Relaxed point defects in Tl8YNaTe6 (I4/m)

Each is one defect in a periodic cell, named by the atoms that it adds and removes. Nearby atoms may have rearranged, and its site needn't be the most stable one. Unless it was free, the lattice is the bulk crystal's, which may come from another functional.

Tl in place of one Te atom (Na4Te23Tl33Y4, charge -1), loosely relaxed in r2SCAN+rVV10:
64
Lattice="-8.8375 -8.8375 0 8.8375 -8.8375 0 0 0 12.9923" pbc="T T T"
Te 1.367 -14.878 0.011
Te -5.992 -10.2 0.02
Y 8.786 -8.857 0.026
Te -2.87 -7.405 0
Te 6 -7.444 0.034
Na 4.399 -4.407 0.003
Te -1.346 -2.868 0.055
Tl 1.405 -12.116 1.826
Tl 5.293 -10.388 1.793
Tl 3.06 -7.594 1.98
Tl -5.644 -7.567 2.116
Tl 1.397 -3.175 2.143
Tl -1.432 -14.367 2.151
Tl -3.215 -10.249 2.166
Tl -1.39 -5.586 2.157
Te 0.004 -8.863 3.09
Te -8.773 -8.781 3.123
Te -4.408 -13.237 3.387
Te -4.41 -4.448 3.409
Tl 5.807 -7.81 4.244
Tl -1.327 -2.856 4.187
Tl 1.279 -14.501 4.364
Tl -1.003 -11.831 4.384
Tl 3.121 -10.06 4.407
Tl -3.024 -7.653 4.444
Tl 1.262 -5.719 4.382
Tl -5.729 -10.039 4.46
Na 0.002 -17.631 6.496
Te -1.587 -14.71 6.479
Y -4.376 -13.279 6.477
Te 1.604 -11.846 6.53
Te -2.957 -10.41 6.453
Te 5.824 -10.384 6.504
Na 0.041 -8.779 6.504
Te 3.033 -7.259 6.512
Te -5.79 -7.241 6.506
Te -1.534 -5.772 6.525
Y -4.354 -4.409 6.513
Te 1.58 -3.056 6.466
Tl -5.799 -9.988 8.537
Tl -3.044 -7.662 8.543
Tl 1.238 -14.587 8.643
Tl -1.182 -11.987 8.595
Tl -1.226 -3.028 8.639
Tl 3.016 -9.985 8.663
Tl 5.773 -7.69 8.68
Tl 1.323 -5.773 8.667
Te -4.411 -13.227 9.592
Te -4.424 -4.459 9.6
Te -8.775 -8.792 9.904
Te 0.019 -8.838 9.911
Tl -1.328 -5.646 10.845
Tl -1.354 -14.502 10.89
Tl -3.241 -10.175 10.881
Tl -5.589 -7.475 10.888
Tl 1.386 -3.184 10.895
Tl 3.179 -7.465 11.045
Tl 1.385 -12.195 11.077
Tl 5.498 -10.273 11.081
Tl 2.811 -10.11 12.915
Te -1.462 -11.702 12.989
Y -0.086 -8.795 12.987
Te 1.354 -5.87 12.988
Na -4.408 -4.49 12.953

Tl in place of one Te atom (Na4Te23Tl33Y4, charge -3), relaxed in r2SCAN+rVV10:
64
Lattice="-8.8375 -8.8375 0 8.8375 -8.8375 0 0 0 12.9923" pbc="T T T"
Te -1.482 -11.669 0.044
Y 0.027 -8.84 0.039
Na 4.386 -4.49 0.006
Te 1.352 -5.909 0.061
Te -1.293 -2.892 0.056
Tl 5.282 -10.395 1.841
Tl 1.444 -11.943 1.94
Tl 3.081 -7.728 1.992
Tl -1.353 -14.379 2.076
Tl -3.312 -10.185 2.096
Tl -5.676 -7.576 2.118
Tl -1.386 -5.608 2.198
Tl 1.408 -3.093 2.177
Te -8.757 -8.774 3.093
Te -0.062 -8.837 3.144
Te -4.369 -13.204 3.423
Te -4.439 -4.486 3.423
Tl -1.41 -2.773 4.07
Tl 5.802 -7.776 4.248
Tl -1.113 -11.803 4.298
Tl 3.109 -10.102 4.343
Tl 1.342 -5.686 4.326
Tl 1.24 -14.449 4.381
Tl -5.697 -10.037 4.521
Tl -3.05 -7.686 4.469
Na -0.022 -17.602 6.49
Te -1.608 -14.699 6.502
Y -4.387 -13.287 6.515
Te 1.631 -11.846 6.488
Te -2.967 -10.411 6.521
Te 5.832 -10.381 6.516
Na 0.024 -8.788 6.495
Te 3.045 -7.278 6.477
Te -5.802 -7.24 6.529
Te -1.524 -5.776 6.489
Y -4.335 -4.404 6.509
Te 1.576 -3.072 6.475
Tl 1.227 -14.535 8.634
Tl -1.131 -12.013 8.573
Tl -5.804 -10.001 8.559
Tl -3.057 -7.605 8.557
Tl 3.027 -9.972 8.657
Tl 1.288 -5.886 8.661
Tl -1.214 -2.976 8.682
Tl 5.792 -7.631 8.822
Te -4.398 -13.237 9.615
Te -4.419 -4.493 9.585
Te -8.773 -8.799 9.865
Te -0.035 -8.834 9.889
Tl -3.201 -10.174 10.846
Tl -1.273 -14.373 10.937
Tl -5.627 -7.488 10.855
Tl -1.311 -5.627 10.884
Tl 1.414 -3.302 10.891
Tl 1.454 -12.065 11.01
Tl 5.444 -10.332 11.048
Tl 3.047 -7.622 11.032
Te -6.005 -10.212 12.949
Tl 2.882 -10.18 12.92
Te 5.995 -7.439 12.949
Te 1.397 -14.889 12.986
Y 8.76 -8.858 12.963
Te -2.823 -7.435 12.979
Na -4.434 -4.492 12.981

Tl in place of one Te atom (Na4Te23Tl33Y4, charge +2, atomic moments summing to 0.4 μB), loosely relaxed in r2SCAN+rVV10:
64
Lattice="-8.8375 -8.8375 0 8.8375 -8.8375 0 0 0 12.9923" pbc="T T T"
Na 4.365 -13.282 0.002
Te -5.876 -10.305 0.008
Te 1.417 -5.957 0.039
Te -1.315 -2.762 0.128
Te 6.267 -7.622 0.251
Tl -5.576 -7.552 2.033
Tl 1.323 -11.962 2.118
Tl 5.353 -10.396 2.137
Tl -3.171 -10.244 2.117
Tl 3.194 -7.561 2.077
Tl -1.351 -5.611 2.088
Tl -1.438 -14.182 2.173
Tl 1.451 -3.235 2.154
Tl 8.431 -8.683 2.734
Te 0 -8.836 3.103
Te -4.408 -13.254 3.384
Te -4.426 -4.473 3.406
Tl 1.331 -14.525 4.402
Tl -3.026 -7.676 4.404
Tl 5.66 -7.638 4.442
Tl 1.201 -5.758 4.417
Tl -1.317 -3.128 4.389
Tl -1.177 -11.811 4.476
Tl -5.636 -10.118 4.463
Tl 3.013 -9.998 4.506
Te -1.597 -14.634 6.481
Te 1.558 -11.938 6.51
Te -3.069 -10.423 6.529
Te 5.782 -10.413 6.48
Na -0.02 -8.862 6.538
Na 8.788 -8.833 6.492
Te -5.811 -7.283 6.516
Te -1.575 -5.789 6.463
Y -4.425 -4.436 6.539
Y 4.386 -4.445 6.532
Te 1.559 -3.032 6.469
Te 2.965 -7.286 6.552
Tl 1.14 -14.668 8.57
Tl -1.282 -12.024 8.639
Tl 3.051 -10.069 8.628
Tl -5.847 -9.969 8.597
Tl -2.988 -7.653 8.611
Tl 5.727 -7.634 8.578
Tl 1.056 -5.791 8.561
Tl -1.204 -3.039 8.589
Te 8.786 -8.813 9.625
Te 4.42 -4.47 9.643
Te -4.399 -4.42 9.642
Te 0.027 -8.793 9.902
Tl 3.116 -7.457 10.825
Tl -5.511 -7.324 10.821
Tl 1.4 -12.155 10.872
Tl -3.236 -10.191 10.888
Tl 1.501 -3.381 10.878
Tl -1.363 -14.53 10.997
Tl 5.638 -10.128 11.005
Tl -1.36 -5.475 10.985
Y -8.596 -8.926 12.565
Te 1.394 -14.865 12.989
Te -1.379 -11.697 12.99
Te 2.841 -10.236 12.971
Y -0.031 -8.808 12.982
Te -2.876 -7.426 12.981
Na 4.464 -4.489 12.99

Tl in place of one Te atom (Na4Te23Tl33Y4, charge -2, atomic moments summing to 0.5 μB), relaxed in r2SCAN+rVV10:
64
Lattice="-8.8375 -8.8375 0 8.8375 -8.8375 0 0 0 12.9923" pbc="T T T"
Te 1.384 -14.882 0.004
Te -1.473 -11.689 0.009
Te -5.995 -10.204 0.002
Y 8.777 -8.852 0.014
Y -0.026 -8.819 0.005
Te 5.997 -7.438 0.015
Te 1.35 -5.887 0.023
Na 4.392 -4.431 0
Te -1.322 -2.878 0.051
Tl 5.282 -10.394 1.831
Tl 1.44 -12.034 1.881
Tl 3.06 -7.657 1.994
Tl -1.396 -14.354 2.12
Tl -3.245 -10.232 2.147
Tl -5.64 -7.561 2.112
Tl -1.388 -5.594 2.163
Tl 1.401 -3.154 2.155
Te -8.754 -8.778 3.122
Te -0.033 -8.846 3.118
Te -4.388 -13.222 3.394
Te -4.42 -4.473 3.417
Tl -1.376 -2.806 4.114
Tl 5.816 -7.803 4.241
Tl 1.256 -14.488 4.373
Tl -1.034 -11.818 4.361
Tl 3.099 -10.078 4.373
Tl 1.277 -5.7 4.372
Tl -5.721 -10.037 4.473
Tl -3.028 -7.668 4.453
Na 0.004 -17.636 6.495
Te -1.589 -14.707 6.489
Y -4.379 -13.278 6.488
Te 1.614 -11.846 6.518
Te -2.966 -10.404 6.479
Te 5.825 -10.384 6.505
Na 0.036 -8.778 6.512
Te 3.039 -7.267 6.495
Te -5.794 -7.245 6.512
Te -1.53 -5.772 6.514
Y -4.349 -4.413 6.51
Te 1.574 -3.061 6.47
Tl -5.796 -9.999 8.547
Tl 1.23 -14.57 8.64
Tl -1.17 -12.003 8.586
Tl -3.049 -7.643 8.554
Tl 3.016 -9.983 8.669
Tl 5.774 -7.672 8.717
Tl 1.316 -5.812 8.666
Tl -1.228 -3.014 8.652
Te -4.402 -13.225 9.598
Te -4.423 -4.473 9.59
Te -8.772 -8.801 9.892
Te -0.01 -8.827 9.891
Tl -1.326 -14.463 10.906
Tl -3.231 -10.175 10.871
Tl -5.608 -7.481 10.877
Tl -1.321 -5.64 10.859
Tl 1.382 -3.219 10.901
Tl 1.41 -12.129 11.048
Tl 3.118 -7.535 11.034
Tl 5.474 -10.285 11.071
Tl 2.852 -10.146 12.919
Na -4.413 -4.483 12.949
Te -2.846 -7.425 12.985

Tl in place of one Y atom (Na8Te48Tl65Y7, charge -2), relaxed in r2SCAN+rVV10:
128
Lattice="-17.675 0 0 0 -17.675 0 -8.8375 -8.8375 12.9923" pbc="T T T"
Te -11.688 -16.309 0.004
Te -3.085 -16.181 0.009
Na -4.426 -13.214 0
Y -0.004 -8.838 -0.001
Te -11.689 -7.453 0.005
Te -2.871 -7.486 0.007
Te -16.307 -5.993 0.003
Te -7.453 -5.992 -0.001
Na -4.447 -4.44 0.011
Te -1.493 -3.08 0.01
Y -8.842 -0.003 -0.001
Tl -3.122 -18.987 2.018
Tl -14.569 -16.393 2.014
Tl -19.013 -14.512 2.019
Tl -16.405 -3.076 2.02
Tl -5.616 -16.269 2.121
Tl -10.252 -14.441 2.096
Tl -16.298 -12.04 2.095
Tl -7.493 -12.048 2.095
Tl -12.076 -10.25 2.105
Tl -3.197 -10.229 2.091
Tl -14.462 -7.482 2.095
Tl -5.601 -7.47 2.113
Tl -10.26 -5.573 2.116
Tl -1.456 -5.579 2.129
Tl -7.504 -3.173 2.083
Tl -12.069 -1.436 2.101
Te -8.851 -17.68 3.11
Te -17.683 -8.85 3.113
Te -8.843 -8.845 3.099
Te -17.676 -17.678 3.393
Te -13.254 -13.276 3.394
Te -4.391 -13.246 3.393
Te -13.274 -4.425 3.394
Te -4.43 -4.39 3.393
Tl -11.903 -16.521 4.348
Tl -18.872 -20.666 4.402
Tl -14.627 -18.88 4.422
Tl -5.716 -18.889 4.373
Tl -20.657 -16.51 4.394
Tl -16.5 -14.643 4.403
Tl -7.652 -14.633 4.394
Tl -18.871 -11.919 4.366
Tl -10.05 -11.897 4.389
Tl -14.619 -10.064 4.407
Tl -5.73 -10.065 4.399
Tl -11.872 -7.676 4.385
Tl -2.991 -7.682 4.391
Tl -7.646 -5.752 4.389
Tl -16.5 -5.74 4.361
Tl -10.039 -3.007 4.399
Na -8.839 -8.838 6.407
Te -16.111 -20.728 6.518
Te -7.272 -20.693 6.472
Te -20.727 -19.241 6.513
Te -11.865 -19.247 6.519
Na -8.84 -17.675 6.494
Te -14.632 -16.103 6.52
Te -5.827 -16.106 6.523
Te -10.415 -14.66 6.457
Te -19.247 -14.628 6.517
Y -13.262 -13.257 6.494
Y -4.424 -13.257 6.494
Te -16.11 -11.857 6.53
Te -7.275 -11.887 6.471
Te -20.693 -10.408 6.463
Te -11.89 -10.41 6.47
Na -17.676 -8.838 6.497
Te -14.659 -7.269 6.47
Te -5.791 -7.273 6.477
Te -19.25 -5.819 6.514
Te -10.41 -5.789 6.473
Y -13.26 -4.422 6.496
Y -4.424 -4.419 6.493
Na -17.678 -17.676 6.583
Tl -16.485 -23.508 8.589
Tl -18.876 -20.764 8.6
Tl -10.019 -20.772 8.627
Tl -14.65 -18.841 8.604
Tl -5.855 -18.831 8.595
Tl -11.905 -16.453 8.581
Tl -20.79 -16.449 8.591
Tl -16.476 -14.62 8.6
Tl -7.652 -14.597 8.618
Tl -18.87 -11.881 8.594
Tl -10.022 -11.872 8.582
Tl -14.624 -9.991 8.636
Tl -5.867 -10.003 8.595
Tl -20.803 -7.627 8.611
Tl -11.889 -7.641 8.573
Tl -7.654 -5.848 8.583
Te -22.092 -22.124 9.593
Te -13.25 -22.092 9.597
Te -22.136 -13.27 9.594
Te -13.272 -13.244 9.594
Te -8.837 -8.837 9.587
Te -17.675 -17.669 9.891
Te -8.838 -17.667 9.877
Te -17.671 -8.835 9.88
Tl -19.019 -23.343 10.905
Tl -16.262 -20.944 10.873
Tl -7.388 -20.935 10.858
Tl -20.922 -19.045 10.878
Tl -12.06 -19.034 10.894
Tl -23.326 -16.288 10.898
Tl -14.45 -16.27 10.884
Tl -19.031 -14.468 10.895
Tl -10.226 -14.48 10.892
Tl -16.273 -12.075 10.891
Tl -20.905 -10.245 10.865
Tl -14.457 -7.404 10.884
Tl -10.121 -23.429 10.967
Tl -7.512 -12.008 10.966
Tl -11.975 -10.142 10.971
Tl -23.392 -7.518 10.962
Te -16.327 -23.646 12.989
Te -25.03 -23.437 12.974
Na -22.077 -22.087 12.981
Te -19.069 -20.525 12.99
Te -10.214 -20.521 12.986
Te -14.834 -19.063 12.985
Te -23.651 -19.032 12.983
Y -17.681 -17.677 12.991
Na -22.095 -13.306 12.987
Te -19.037 -11.707 12.991
Te -23.437 -10.337 12.971
Te -14.835 -10.209 12.982
Tl -8.843 -8.84 12.981
